Relaxed structures from a DFT study of these cases:
- a Si vacancy with added 2 H near the interface of SiO2 on 4H-SiC(11-20)
- a Si vacancy near the interface of SiO2 on 4H-SiC(11-20)

They can include metastable forms and reference structures, such as a clean host or a free molecule. Learned potentials proposed many of the starting structures, and made any amorphous part.

A periodic cell (C80H6O57Si105, net moment 2 μB), relaxed in r2SCAN:
248
Lattice="10.6618 0 0 0 10.0772 0 0.455 0.5969 26.1351" pbc="T T T"
C 8.102 2.115 0.513
Si 2.803 0.158 0.613
C 2.823 2.08 0.578
C 6.417 9.521 0.607
Si 8.118 0.213 0.704
Si 4.57 5.19 0.71
C 4.55 7.079 0.653
C 10.048 7.223 0.732
Si 6.341 7.625 0.653
C 1.084 9.516 0.748
Si 1.019 2.636 0.763
Si 6.328 2.726 0.759
C 0.931 4.532 0.77
C 6.335 4.598 0.805
Si 9.919 5.354 0.774
Si 1.173 7.671 0.879
Si 9.019 2.731 2.127
Si 0.124 0.174 2.216
Si 5.446 0.152 2.153
C 5.46 2.04 2.249
Si 3.696 2.67 2.178
C 3.683 4.554 2.231
C 7.268 7.109 2.212
Si 3.717 7.715 2.243
Si 9.045 7.773 2.224
C 3.673 9.618 2.187
C 9.012 9.66 2.22
C 0.118 2.058 2.255
C 9.025 4.622 2.257
Si 1.91 5.165 2.28
Si 7.247 5.225 2.297
C 1.981 7.035 2.363
Si 2.799 0.169 3.741
Si 8.126 0.197 3.75
C 2.792 2.061 3.733
C 8.131 2.09 3.711
C 6.355 9.618 3.716
Si 1.01 2.682 3.788
Si 6.349 2.684 3.774
C 1.015 4.564 3.81
C 6.347 4.574 3.803
Si 4.575 5.201 3.773
Si 9.908 5.215 3.795
C 4.61 7.101 3.768
C 9.913 7.117 3.774
Si 1.034 7.721 3.816
Si 6.377 7.734 3.756
C 1.026 9.611 3.757
Si 0.131 0.17 5.302
Si 5.462 0.168 5.278
C 0.126 2.061 5.32
C 5.461 2.061 5.308
Si 3.682 2.685 5.286
Si 9.014 2.695 5.284
C 3.685 4.575 5.309
C 9.015 4.581 5.319
Si 1.911 5.205 5.332
Si 7.239 5.209 5.326
C 1.92 7.101 5.341
C 7.251 7.106 5.302
Si 3.698 7.726 5.302
Si 9.022 7.736 5.307
C 3.687 9.615 5.285
C 9.011 9.627 5.291
Si 2.797 0.169 6.831
Si 8.126 0.173 6.833
C 2.792 2.064 6.828
C 8.124 2.068 6.83
Si 6.346 2.687 6.849
Si 4.575 5.207 6.847
Si 9.908 5.212 6.848
C 4.582 7.102 6.837
C 9.913 7.107 6.844
Si 6.357 7.729 6.837
C 1.018 9.618 6.845
C 6.35 9.617 6.825
Si 1.015 2.688 6.859
C 1.02 4.577 6.865
C 6.35 4.577 6.858
Si 1.027 7.73 6.863
C 5.454 2.063 8.388
C 10.787 2.068 8.405
Si 3.676 2.686 8.372
Si 9.01 2.691 8.38
C 3.681 4.575 8.382
C 9.019 4.58 8.376
Si 1.909 5.21 8.4
Si 7.242 5.209 8.39
C 1.916 7.106 8.396
C 7.249 7.104 8.375
Si 3.693 7.727 8.372
Si 9.024 7.728 8.379
C 3.682 9.615 8.373
C 9.014 9.616 8.372
Si 5.458 10.246 8.372
Si 10.79 10.251 8.388
C 2.785 2.061 9.905
C 8.111 2.052 9.911
Si 6.339 2.686 9.934
C 1.026 4.581 9.947
C 6.34 4.575 9.919
Si 4.574 5.207 9.916
Si 9.921 5.218 9.918
C 4.588 7.099 9.896
C 9.922 7.107 9.914
Si 1.031 7.735 9.931
Si 6.363 7.727 9.91
C 1.012 9.625 9.931
C 6.342 9.614 9.913
Si 2.791 10.245 9.917
Si 8.119 10.242 9.908
Si 1.01 2.693 9.955
C 8.905 4.496 11.279
Si 3.667 2.682 11.439
C 7.277 7.107 11.441
Si 3.707 7.714 11.429
Si 9.049 7.746 11.446
C 9.004 9.628 11.445
C 5.444 2.065 11.481
C 10.774 2.083 11.519
Si 8.995 2.661 11.468
C 3.704 4.564 11.458
Si 1.93 5.224 11.473
Si 7.222 5.215 11.465
C 1.932 7.111 11.459
C 3.68 9.603 11.454
Si 5.443 10.25 11.455
Si 10.785 10.259 11.479
C 2.745 2.032 12.925
H 10.035 6.121 12.893
C 4.648 7.036 12.904
C 8.077 2.029 13.001
Si 6.329 2.684 13.04
C 6.37 4.568 13.025
Si 4.596 5.159 13.013
C 9.973 7.205 12.991
Si 6.384 7.736 12.957
Si 1.095 7.761 13.016
C 1.012 9.631 13.015
C 6.303 9.624 12.99
Si 2.776 10.235 12.996
Si 8.081 10.214 12.986
Si 1.011 2.715 13.081
C 1.316 4.555 13.083
H 9.369 4.803 13.545
Si 3.865 7.682 14.408
Si 3.574 2.599 14.451
Si 8.952 2.681 14.472
C 8.978 4.539 14.53
Si 7.266 5.29 14.514
C 2.084 7.211 14.545
C 7.263 7.151 14.502
Si 9.024 7.692 14.53
C 3.726 9.523 14.49
C 8.989 9.548 14.468
Si 10.7 10.208 14.519
C 5.361 2.037 14.576
C 10.713 2.025 14.599
C 3.756 4.5 14.615
Si 2.03 5.333 14.635
Si 5.454 10.219 14.589
H 8.496 9.931 15.37
H 2.873 2.091 15.646
O 4.764 7.264 15.744
O 0.967 5.039 15.825
O 9.711 6.897 15.835
O 3.059 9.487 15.815
O 6.21 9.461 15.841
O 5.497 2.688 15.89
O 6.435 5.017 15.894
Si 10.021 5.285 15.889
O 0.557 9.456 15.874
O 8.452 2.272 15.999
O 0.338 2.415 16.004
Si 5.001 4.274 16.015
Si 6.303 7.813 15.979
Si 1.789 8.407 15.971
Si 9.684 2.784 16.957
O 9.594 4.408 17.204
O 4.349 4.6 17.444
O 6.949 7.48 17.434
O 1.664 7.6 17.355
O 9.699 2.061 18.367
Si 7.17 8.115 18.922
Si 4.554 4.263 19.002
Si 1.736 7.779 18.955
O 8.614 8.865 18.978
O 5.862 9.05 19.148
O 3.317 8.013 19.222
O 4.006 2.794 19.296
O 6.124 4.307 19.361
O 0.639 8.908 19.361
O 3.701 10.412 19.621
O 1.402 6.457 19.84
Si 9.319 2.1 19.932
O 3.752 5.303 19.916
Si 4.411 9.01 19.856
Si 9.841 9.196 20.008
Si 3.298 1.727 20.248
O 1.708 1.985 20.25
O 7.765 2.434 20.164
O 7.198 7.073 20.152
O 9.693 0.646 20.483
Si 6.877 3.681 20.653
O 10.165 3.196 20.758
Si 2.466 5.692 20.806
Si 0.993 2.967 21.318
O 7.743 4.851 21.335
O 1.749 4.389 21.416
O 9.729 8.377 21.388
O 4.606 8.637 21.416
Si 7.177 6.335 21.593
O 5.8 3.236 21.749
O 3.714 1.765 21.806
O 3.017 6.608 22.03
O 5.657 6.34 22.166
Si 4.415 7.357 22.386
Si 4.998 2.196 22.667
O 8.11 6.987 22.742
O 1.019 2.281 22.795
Si 8.99 8.339 22.817
O 5.904 0.913 22.979
O 7.996 9.57 23.124
Si 7.196 0.654 23.914
O 8.08 2.02 23.919
O 4.42 7.886 23.909
O 4.535 2.891 24.037
O 10.044 3.768 24.042
O 10.136 8.27 23.964
Si 0.859 3.124 24.163
O 2.224 4.015 24.338
O 7.592 4.557 24.427
Si 8.644 3.299 24.737
Si 3.639 3.663 25.118
Si 3.964 8.349 25.375
Si 10.303 8.977 25.4
O 6.477 10.467 25.372
O 4.318 5.093 25.524
Si 7.767 5.793 25.494
O 7.448 7.418 25.458
O 0.969 9.953 25.52
O 3.873 9.989 25.474
O 9.15 10.112 25.518
O 0.757 2.447 25.636
H 6.014 2.881 25.731
O 9.377 5.651 25.67
O 2.475 7.742 25.697
H 1.914 5.526 26.035

A periodic cell (C80H6O57Si105, charge -2), relaxed in r2SCAN:
248
Lattice="10.6618 0 0 0 10.0772 0 0.455 0.5969 26.1351" pbc="T T T"
C 8.102 2.115 0.512
Si 2.804 0.155 0.618
C 2.822 2.079 0.578
C 6.418 9.52 0.61
Si 8.119 0.211 0.71
Si 4.57 5.189 0.716
C 4.551 7.079 0.651
C 10.048 7.223 0.731
Si 6.343 7.624 0.659
C 1.085 9.515 0.749
Si 1.018 2.635 0.767
Si 6.328 2.725 0.764
C 0.931 4.532 0.768
C 6.336 4.598 0.804
Si 9.918 5.353 0.778
Si 1.173 7.67 0.884
Si 9.018 2.731 2.136
Si 0.126 0.172 2.224
Si 5.447 0.151 2.161
C 5.459 2.039 2.246
Si 3.694 2.669 2.185
C 3.683 4.553 2.228
C 7.269 7.108 2.211
Si 3.718 7.713 2.25
Si 9.046 7.772 2.232
C 3.673 9.617 2.186
C 9.013 9.659 2.218
C 0.117 2.056 2.253
C 9.025 4.622 2.253
Si 1.909 5.163 2.287
Si 7.247 5.224 2.304
C 1.981 7.034 2.362
Si 2.799 0.168 3.749
C 2.791 2.06 3.729
C 8.13 2.089 3.707
C 6.355 9.616 3.714
Si 8.127 0.196 3.758
Si 1.009 2.682 3.796
Si 6.348 2.683 3.782
C 1.015 4.563 3.807
C 6.346 4.573 3.8
Si 4.575 5.199 3.782
Si 9.907 5.213 3.802
C 4.61 7.1 3.766
C 9.914 7.116 3.771
Si 1.034 7.72 3.825
Si 6.378 7.732 3.766
C 1.026 9.61 3.755
Si 0.131 0.17 5.313
Si 5.463 0.168 5.289
C 0.125 2.06 5.316
C 5.46 2.06 5.303
Si 3.681 2.685 5.296
Si 9.013 2.696 5.295
C 3.684 4.575 5.305
C 9.015 4.582 5.31
Si 1.909 5.203 5.345
Si 7.24 5.207 5.337
C 1.92 7.1 5.339
C 7.251 7.105 5.299
Si 3.698 7.724 5.313
Si 9.023 7.734 5.319
C 3.687 9.614 5.282
C 9.011 9.626 5.288
Si 2.795 0.17 6.842
Si 8.127 0.175 6.846
C 2.79 2.063 6.823
C 8.123 2.067 6.824
C 4.582 7.101 6.833
C 9.913 7.106 6.84
Si 6.359 7.726 6.85
C 1.018 9.617 6.842
C 6.35 9.615 6.822
Si 1.012 2.69 6.872
Si 6.347 2.689 6.859
C 1.018 4.577 6.862
C 6.348 4.577 6.852
Si 4.573 5.205 6.86
Si 9.905 5.207 6.863
Si 1.025 7.727 6.876
C 5.453 2.064 8.382
C 10.786 2.068 8.4
Si 3.675 2.691 8.382
Si 9.009 2.702 8.396
C 3.673 4.577 8.374
C 9.026 4.585 8.365
Si 1.897 5.205 8.425
Si 7.251 5.202 8.404
C 1.913 7.105 8.393
C 7.249 7.102 8.37
Si 3.688 7.724 8.383
Si 9.027 7.723 8.396
C 3.681 9.614 8.368
C 9.014 9.613 8.368
Si 5.458 10.248 8.382
Si 10.788 10.254 8.4
C 8.113 2.05 9.907
C 2.785 2.062 9.899
Si 6.35 2.699 9.937
C 6.332 4.583 9.91
Si 4.579 5.199 9.921
C 4.587 7.098 9.889
C 9.918 7.104 9.916
Si 1.024 7.725 9.946
Si 6.363 7.723 9.919
C 1.011 9.624 9.929
C 6.343 9.613 9.908
Si 2.787 10.248 9.924
Si 8.119 10.256 9.914
Si 1.006 2.707 9.969
C 1.022 4.583 9.951
Si 9.887 5.19 9.987
Si 3.669 2.695 11.442
C 8.953 4.548 11.368
C 3.707 4.571 11.437
C 7.275 7.107 11.433
Si 3.697 7.709 11.428
C 3.682 9.602 11.447
C 9.004 9.635 11.439
C 5.448 2.069 11.473
C 10.773 2.098 11.513
Si 9.004 2.756 11.461
Si 1.901 5.197 11.541
Si 7.29 5.19 11.455
C 1.931 7.109 11.458
Si 9.047 7.745 11.456
Si 5.443 10.257 11.454
Si 10.781 10.285 11.482
C 2.744 2.031 12.914
H 10.035 6.146 12.896
C 4.649 7.037 12.897
Si 6.385 7.734 12.944
C 8.085 2.046 12.995
Si 6.34 2.697 13.036
C 6.374 4.576 13.021
Si 4.596 5.152 12.999
C 9.96 7.231 12.999
Si 1.081 7.759 13.01
C 1.014 9.639 13.008
C 6.307 9.629 12.983
Si 2.773 10.249 12.988
Si 8.087 10.237 12.977
Si 1.022 2.813 13.067
C 1.214 4.609 13.084
H 9.364 4.8 13.553
Si 3.571 2.615 14.427
Si 3.855 7.678 14.393
Si 8.964 2.708 14.46
Si 7.275 5.292 14.51
C 2.08 7.213 14.532
C 7.264 7.161 14.498
Si 9.027 7.713 14.523
C 3.731 9.522 14.478
C 8.988 9.571 14.468
Si 10.704 10.234 14.504
C 5.361 2.043 14.567
C 10.725 2.046 14.584
C 3.758 4.51 14.612
C 8.975 4.559 14.552
Si 1.984 5.307 14.559
Si 5.453 10.228 14.574
H 8.498 9.973 15.361
H 2.889 2.1 15.633
O 4.757 7.273 15.743
O 0.99 5.068 15.846
O 9.712 6.918 15.841
O 3.059 9.491 15.807
O 6.203 9.47 15.839
O 5.52 2.701 15.88
O 6.43 5.047 15.901
Si 10.042 5.301 15.874
Si 1.784 8.413 15.932
O 0.559 9.472 15.866
O 8.468 2.285 16.001
O 0.355 2.427 16.007
Si 5.004 4.285 15.98
Si 6.297 7.82 15.951
Si 9.701 2.813 16.936
O 9.623 4.429 17.217
O 1.672 7.631 17.347
O 4.362 4.592 17.437
O 6.929 7.503 17.434
O 9.701 2.084 18.36
Si 1.743 7.785 18.933
Si 7.165 8.135 18.904
Si 4.567 4.253 18.978
O 8.613 8.881 18.985
O 3.329 7.991 19.238
O 5.864 9.081 19.169
O 4.075 2.761 19.293
O 6.128 4.332 19.379
O 0.652 8.914 19.375
O 3.652 10.394 19.641
O 1.403 6.464 19.828
Si 9.324 2.114 19.913
O 3.735 5.254 19.918
Si 4.407 9.011 19.857
Si 9.849 9.211 19.999
O 7.194 7.095 20.147
Si 3.311 1.737 20.24
O 1.729 2.041 20.24
O 7.77 2.442 20.18
O 9.706 0.663 20.476
Si 6.885 3.695 20.656
O 10.162 3.205 20.763
Si 2.462 5.699 20.792
Si 0.992 2.993 21.316
O 7.752 4.868 21.335
O 1.72 4.426 21.443
O 9.735 8.399 21.388
O 4.609 8.65 21.423
Si 7.18 6.353 21.58
O 3.728 1.775 21.801
O 5.82 3.252 21.77
O 3.025 6.615 22.014
O 5.662 6.351 22.163
Si 4.416 7.365 22.382
Si 5.007 2.206 22.668
O 8.111 7.003 22.733
O 1.026 2.291 22.789
Si 8.994 8.351 22.812
O 5.908 0.921 22.982
O 7.999 9.58 23.123
Si 7.2 0.661 23.92
O 8.083 2.027 23.92
O 4.414 7.885 23.909
O 4.532 2.891 24.039
O 10.046 3.768 24.041
O 10.136 8.277 23.963
Si 0.864 3.128 24.162
O 2.228 4.019 24.337
O 7.598 4.561 24.426
Si 8.648 3.302 24.745
Si 3.64 3.662 25.125
Si 3.964 8.348 25.379
Si 10.303 8.978 25.405
O 6.478 10.469 25.373
O 4.321 5.093 25.522
Si 7.768 5.794 25.5
O 7.447 7.418 25.456
O 0.967 9.955 25.518
O 3.871 9.988 25.473
O 9.148 10.113 25.517
O 0.762 2.449 25.631
H 6.018 2.888 25.73
O 9.38 5.654 25.667
O 2.472 7.744 25.695
H 1.914 5.526 26.035

A periodic cell (C80H6O57Si105), relaxed in r2SCAN:
248
Lattice="10.6618 0 0 0 10.0772 0 0.455 0.5969 26.1351" pbc="T T T"
C 8.104 2.116 0.515
Si 2.805 0.158 0.615
C 2.826 2.08 0.58
C 6.419 9.521 0.609
Si 8.12 0.214 0.706
Si 4.572 5.191 0.712
C 4.553 7.08 0.655
C 10.051 7.224 0.734
Si 6.344 7.626 0.655
C 1.087 9.516 0.749
Si 1.021 2.636 0.764
Si 6.331 2.726 0.761
C 0.934 4.532 0.771
C 6.338 4.598 0.807
Si 9.922 5.354 0.775
Si 1.175 7.672 0.882
Si 9.022 2.731 2.129
Si 0.127 0.174 2.218
Si 5.449 0.152 2.155
Si 3.699 2.671 2.179
C 3.686 4.554 2.233
C 7.271 7.11 2.214
Si 3.72 7.715 2.245
Si 9.047 7.773 2.226
C 3.675 9.619 2.189
C 9.015 9.661 2.222
C 5.463 2.04 2.251
C 0.121 2.058 2.256
C 9.028 4.622 2.259
Si 1.912 5.165 2.281
Si 7.25 5.226 2.299
C 1.983 7.035 2.365
Si 2.802 0.169 3.742
C 2.795 2.062 3.734
C 8.135 2.09 3.713
C 6.358 9.618 3.718
Si 8.129 0.197 3.752
Si 1.013 2.682 3.789
Si 6.352 2.684 3.776
C 1.018 4.564 3.811
C 6.35 4.574 3.805
Si 4.579 5.201 3.775
Si 9.911 5.215 3.797
C 4.612 7.101 3.77
C 9.916 7.117 3.776
Si 1.037 7.721 3.818
Si 6.38 7.734 3.758
C 1.028 9.611 3.758
Si 0.134 0.17 5.304
Si 5.465 0.169 5.28
C 0.129 2.061 5.321
C 5.465 2.062 5.31
Si 3.686 2.685 5.287
Si 9.018 2.695 5.285
C 3.689 4.575 5.311
C 9.019 4.582 5.321
Si 1.915 5.205 5.333
Si 7.243 5.21 5.329
C 1.923 7.101 5.343
C 7.254 7.106 5.305
Si 3.701 7.726 5.304
Si 9.025 7.736 5.31
C 3.69 9.615 5.287
C 9.014 9.627 5.293
Si 2.799 0.169 6.832
Si 8.129 0.174 6.835
C 2.796 2.063 6.829
C 8.128 2.068 6.831
Si 4.579 5.207 6.849
C 4.586 7.102 6.839
C 9.915 7.108 6.847
Si 6.36 7.729 6.84
C 1.021 9.618 6.846
C 6.352 9.617 6.827
Si 1.018 2.688 6.859
Si 6.35 2.688 6.851
C 1.024 4.576 6.866
C 6.355 4.577 6.861
Si 9.913 5.212 6.85
Si 1.03 7.73 6.865
C 5.459 2.064 8.389
C 10.79 2.068 8.405
Si 3.68 2.686 8.373
Si 9.015 2.692 8.381
C 3.687 4.575 8.383
C 9.026 4.58 8.379
Si 1.914 5.209 8.401
Si 7.249 5.209 8.393
C 1.918 7.106 8.398
C 7.252 7.105 8.378
Si 3.695 7.727 8.374
Si 9.026 7.729 8.382
C 3.684 9.615 8.374
C 9.016 9.617 8.375
Si 5.46 10.247 8.373
Si 10.792 10.251 8.389
C 2.789 2.06 9.905
C 8.116 2.055 9.912
Si 6.344 2.688 9.935
C 1.035 4.58 9.948
C 6.348 4.577 9.923
Si 4.583 5.204 9.918
Si 9.929 5.221 9.921
C 4.59 7.098 9.898
C 9.925 7.107 9.918
Si 1.034 7.733 9.934
Si 6.363 7.728 9.912
C 1.014 9.624 9.933
C 6.344 9.616 9.915
Si 2.793 10.244 9.917
Si 8.12 10.243 9.91
Si 1.014 2.692 9.953
C 8.913 4.51 11.287
Si 3.674 2.681 11.436
C 7.271 7.108 11.447
Si 3.709 7.715 11.431
C 5.449 2.067 11.482
C 10.777 2.084 11.519
Si 9.001 2.669 11.467
C 3.714 4.562 11.454
Si 1.957 5.212 11.471
Si 7.224 5.219 11.473
C 1.936 7.104 11.46
Si 9.042 7.729 11.45
C 3.68 9.604 11.456
C 9.002 9.628 11.45
Si 5.445 10.252 11.457
Si 10.783 10.258 11.479
C 2.746 2.032 12.92
C 4.648 7.038 12.908
C 8.081 2.042 12.998
Si 6.33 2.69 13.043
C 6.369 4.575 13.035
H 10.877 5.028 13.045
Si 4.595 5.159 13.012
C 9.952 7.312 13.017
Si 1.099 7.737 13.021
Si 6.381 7.742 12.963
C 1.004 9.626 13.017
C 6.302 9.63 12.993
Si 2.774 10.235 12.994
Si 8.08 10.225 12.99
Si 1.028 2.726 13.072
C 1.218 4.602 13.063
H 9.283 4.968 13.559
Si 3.573 2.594 14.448
Si 3.861 7.686 14.409
Si 8.963 2.72 14.452
C 8.96 4.588 14.532
Si 7.244 5.303 14.538
C 2.085 7.207 14.546
C 7.248 7.163 14.518
C 3.723 9.527 14.489
C 8.976 9.575 14.486
Si 10.694 10.219 14.52
C 5.362 2.041 14.575
C 10.719 2.042 14.59
C 3.743 4.495 14.61
Si 2.029 5.324 14.619
Si 9.004 7.71 14.561
Si 5.45 10.225 14.59
H 8.483 9.968 15.384
H 2.876 2.08 15.642
O 0.956 5.049 15.807
O 4.749 7.272 15.753
O 3.055 9.49 15.812
O 5.492 2.693 15.888
O 6.403 5.033 15.91
Si 10.014 5.311 15.896
O 9.704 6.923 15.861
O 0.555 9.462 15.871
O 6.196 9.472 15.85
O 8.456 2.317 15.979
O 0.342 2.425 15.999
Si 4.978 4.274 16.017
Si 6.286 7.825 15.99
Si 1.785 8.41 15.97
Si 9.689 2.801 16.95
O 9.603 4.423 17.207
O 4.319 4.589 17.446
O 6.934 7.49 17.443
O 1.661 7.605 17.355
O 9.692 2.068 18.355
Si 7.16 8.128 18.929
Si 4.543 4.255 19.003
Si 1.734 7.781 18.956
O 8.608 8.871 18.979
O 3.318 8.002 19.223
O 5.853 9.067 19.154
O 4.029 2.771 19.295
O 6.112 4.323 19.359
O 0.637 8.912 19.36
O 3.665 10.4 19.637
O 1.393 6.463 19.843
Si 9.312 2.106 19.921
O 3.727 5.278 19.923
Si 4.402 9.009 19.862
Si 9.838 9.202 20.006
O 7.758 2.443 20.148
O 1.709 2.013 20.247
O 7.187 7.087 20.159
Si 3.294 1.728 20.253
O 9.689 0.654 20.474
Si 6.871 3.689 20.644
O 10.155 3.2 20.753
Si 2.451 5.695 20.813
Si 0.981 2.977 21.321
O 7.741 4.857 21.326
O 1.719 4.407 21.437
O 9.727 8.386 21.388
O 4.605 8.635 21.419
Si 7.173 6.34 21.594
O 5.802 3.238 21.746
O 3.713 1.77 21.811
O 3.014 6.611 22.03
O 5.654 6.338 22.17
Si 4.413 7.356 22.39
Si 5.001 2.2 22.667
O 8.11 6.99 22.742
O 1.012 2.281 22.794
Si 8.99 8.341 22.818
O 5.905 0.917 22.98
O 7.996 9.571 23.127
Si 7.196 0.657 23.916
O 8.081 2.022 23.922
O 4.42 7.885 23.912
O 4.542 2.897 24.038
O 10.046 3.77 24.046
O 10.136 8.271 23.965
Si 0.86 3.123 24.164
O 2.227 4.012 24.338
O 7.594 4.558 24.428
Si 8.646 3.3 24.739
Si 3.642 3.663 25.119
Si 3.966 8.349 25.378
Si 10.306 8.977 25.401
O 6.478 10.469 25.375
O 4.319 5.094 25.526
Si 7.769 5.794 25.497
O 7.45 7.418 25.459
O 0.972 9.952 25.521
O 3.875 9.989 25.476
O 9.153 10.113 25.52
O 0.759 2.447 25.637
H 6.016 2.881 25.734
O 9.379 5.652 25.673
O 2.477 7.741 25.7
H 1.916 5.526 26.036

A periodic cell (C80H6O57Si105, charge -2), relaxed in r2SCAN:
248
Lattice="10.6618 0 0 0 10.0772 0 0.455 0.5969 26.1351" pbc="T T T"
C 8.106 2.114 0.517
Si 2.808 0.154 0.619
C 2.828 2.077 0.578
C 6.421 9.519 0.615
Si 8.122 0.211 0.714
Si 4.574 5.188 0.719
C 4.554 7.078 0.656
C 10.052 7.221 0.735
Si 6.346 7.624 0.663
Si 1.023 2.633 0.766
Si 6.332 2.724 0.767
C 0.935 4.53 0.771
C 6.34 4.597 0.809
Si 9.922 5.352 0.782
C 1.088 9.513 0.751
Si 1.177 7.669 0.887
Si 9.023 2.729 2.138
Si 5.451 0.149 2.165
Si 0.129 0.171 2.225
Si 3.699 2.668 2.186
C 3.687 4.552 2.233
C 7.273 7.107 2.216
Si 9.05 7.771 2.235
C 3.677 9.617 2.19
C 9.017 9.658 2.224
C 5.464 2.038 2.251
C 0.122 2.055 2.254
C 9.03 4.621 2.26
Si 1.913 5.162 2.288
Si 7.251 5.223 2.307
Si 3.722 7.712 2.252
C 1.985 7.033 2.366
C 2.795 2.059 3.732
C 8.135 2.088 3.711
C 6.359 9.616 3.719
Si 2.803 0.167 3.751
Si 8.131 0.194 3.762
Si 1.013 2.68 3.797
Si 6.352 2.682 3.784
C 1.019 4.562 3.811
C 6.351 4.572 3.805
Si 4.579 5.199 3.785
Si 9.912 5.212 3.807
C 4.614 7.099 3.77
C 9.918 7.115 3.777
Si 1.039 7.719 3.827
Si 6.382 7.731 3.769
C 1.03 9.609 3.758
Si 0.135 0.168 5.316
Si 5.466 0.167 5.292
C 0.129 2.059 5.318
C 5.464 2.06 5.307
Si 3.685 2.683 5.298
Si 9.018 2.693 5.296
C 3.689 4.574 5.309
C 9.02 4.58 5.32
Si 1.914 5.202 5.346
Si 7.244 5.207 5.34
C 1.924 7.099 5.343
C 7.255 7.104 5.304
Si 3.702 7.724 5.316
Si 9.027 7.733 5.323
C 3.69 9.613 5.286
C 9.015 9.624 5.293
Si 2.799 0.168 6.845
Si 8.13 0.172 6.849
C 2.795 2.062 6.826
C 8.127 2.066 6.827
C 4.587 7.101 6.838
C 9.916 7.105 6.848
C 1.022 9.616 6.845
C 6.353 9.615 6.827
Si 1.017 2.688 6.872
Si 6.349 2.687 6.861
C 1.025 4.576 6.865
C 6.354 4.576 6.857
Si 4.579 5.205 6.862
Si 9.912 5.207 6.866
Si 1.031 7.727 6.88
Si 6.362 7.726 6.854
C 5.456 2.063 8.384
C 10.789 2.067 8.399
Si 3.678 2.688 8.386
Si 9.014 2.691 8.393
C 3.686 4.576 8.379
C 9.025 4.579 8.376
Si 1.912 5.207 8.424
Si 7.251 5.206 8.405
C 1.919 7.105 8.397
C 7.253 7.103 8.377
Si 3.694 7.725 8.389
Si 9.029 7.725 8.402
C 3.684 9.614 8.372
C 9.017 9.614 8.374
Si 5.46 10.246 8.388
Si 10.792 10.251 8.404
C 8.112 2.05 9.903
C 2.786 2.062 9.901
Si 6.344 2.691 9.944
C 1.03 4.582 9.946
C 6.355 4.579 9.916
Si 4.587 5.201 9.93
Si 9.918 5.203 9.939
C 4.593 7.098 9.896
C 9.921 7.103 9.925
Si 6.365 7.724 9.929
C 1.012 9.625 9.931
C 6.345 9.613 9.915
Si 2.79 10.248 9.93
Si 8.121 10.245 9.925
Si 1.01 2.701 9.97
Si 1.032 7.729 9.953
Si 3.671 2.697 11.448
C 8.957 4.526 11.363
C 3.713 4.574 11.436
C 7.275 7.104 11.447
Si 3.699 7.713 11.44
C 5.449 2.071 11.476
C 10.772 2.095 11.51
Si 8.991 2.675 11.461
Si 1.913 5.204 11.539
Si 7.237 5.2 11.482
C 1.932 7.114 11.461
Si 9.048 7.743 11.48
C 3.682 9.605 11.451
C 9.004 9.633 11.452
Si 5.443 10.258 11.467
Si 10.785 10.278 11.493
H 9.477 4.781 12.295
C 2.742 2.035 12.911
C 4.645 7.041 12.905
C 8.086 2.053 13
Si 6.341 2.703 13.047
C 6.364 4.578 13.031
Si 4.588 5.155 13.015
C 9.952 7.237 13.025
Si 6.383 7.738 12.971
Si 1.074 7.762 13.021
C 1.009 9.642 13.013
C 6.303 9.634 12.992
Si 8.083 10.244 13.003
Si 2.768 10.254 12.995
Si 1.02 2.818 13.075
C 1.203 4.616 13.057
H 10.001 6.146 13.081
Si 3.566 2.618 14.432
Si 3.844 7.686 14.402
Si 8.972 2.795 14.461
Si 7.321 5.287 14.532
C 2.071 7.221 14.532
C 7.257 7.174 14.511
C 3.724 9.532 14.481
C 8.981 9.587 14.487
Si 10.693 10.255 14.513
C 5.36 2.054 14.573
C 10.731 2.063 14.577
C 3.729 4.511 14.608
C 8.945 4.583 14.571
Si 1.952 5.313 14.555
Si 9.016 7.726 14.556
Si 5.448 10.235 14.59
H 8.498 10.013 15.374
H 2.888 2.089 15.632
O 0.954 5.083 15.822
O 4.733 7.291 15.755
O 3.048 9.499 15.805
O 5.518 2.729 15.874
O 6.366 5.116 15.889
Si 9.986 5.29 15.855
O 9.699 6.933 15.864
Si 1.771 8.42 15.936
O 0.553 9.485 15.868
O 6.189 9.473 15.852
O 8.507 2.25 15.997
O 0.383 2.434 15.994
Si 4.979 4.309 15.978
Si 6.282 7.816 15.96
Si 9.725 2.812 16.929
O 9.671 4.418 17.252
O 4.324 4.589 17.437
O 6.909 7.508 17.448
O 1.671 7.643 17.352
O 9.745 2.059 18.35
Si 1.735 7.791 18.938
Si 7.152 8.147 18.91
Si 4.55 4.25 18.974
O 8.604 8.886 18.989
O 3.323 7.986 19.25
O 5.853 9.097 19.177
O 4.096 2.744 19.288
O 6.109 4.359 19.376
O 0.645 8.922 19.381
O 3.627 10.388 19.668
O 1.39 6.475 19.837
Si 9.329 2.116 19.888
O 3.702 5.226 19.927
Si 4.398 9.011 19.866
Si 9.84 9.219 20
O 7.772 2.463 20.123
Si 3.31 1.745 20.244
O 1.734 2.07 20.239
O 7.179 7.114 20.159
O 9.688 0.668 20.484
Si 6.889 3.704 20.629
O 10.15 3.203 20.764
Si 2.441 5.701 20.8
Si 0.978 3.003 21.317
O 7.754 4.874 21.321
O 9.728 8.403 21.39
O 4.611 8.644 21.431
O 1.685 4.445 21.469
Si 7.176 6.353 21.579
O 3.728 1.797 21.806
O 5.846 3.24 21.758
O 3.021 6.613 22.019
O 5.66 6.341 22.171
Si 4.415 7.357 22.384
Si 5.017 2.215 22.662
O 8.107 6.999 22.738
O 1.021 2.289 22.788
Si 8.989 8.348 22.813
O 5.902 0.92 22.99
O 7.994 9.575 23.135
Si 7.196 0.66 23.922
O 8.083 2.023 23.927
O 4.417 7.877 23.914
O 4.551 2.909 24.034
O 10.049 3.768 24.05
O 10.132 8.274 23.967
Si 0.867 3.125 24.161
O 2.233 4.014 24.34
O 7.6 4.558 24.431
Si 8.65 3.299 24.747
Si 3.647 3.663 25.122
Si 3.968 8.344 25.381
Si 10.305 8.975 25.406
O 6.479 10.471 25.381
O 4.322 5.095 25.529
Si 7.771 5.793 25.502
O 7.451 7.417 25.462
O 0.972 9.95 25.521
O 3.874 9.984 25.476
O 9.153 10.113 25.524
O 0.767 2.445 25.632
H 6.021 2.885 25.734
O 9.382 5.653 25.674
O 2.476 7.74 25.701
H 1.917 5.525 26.038
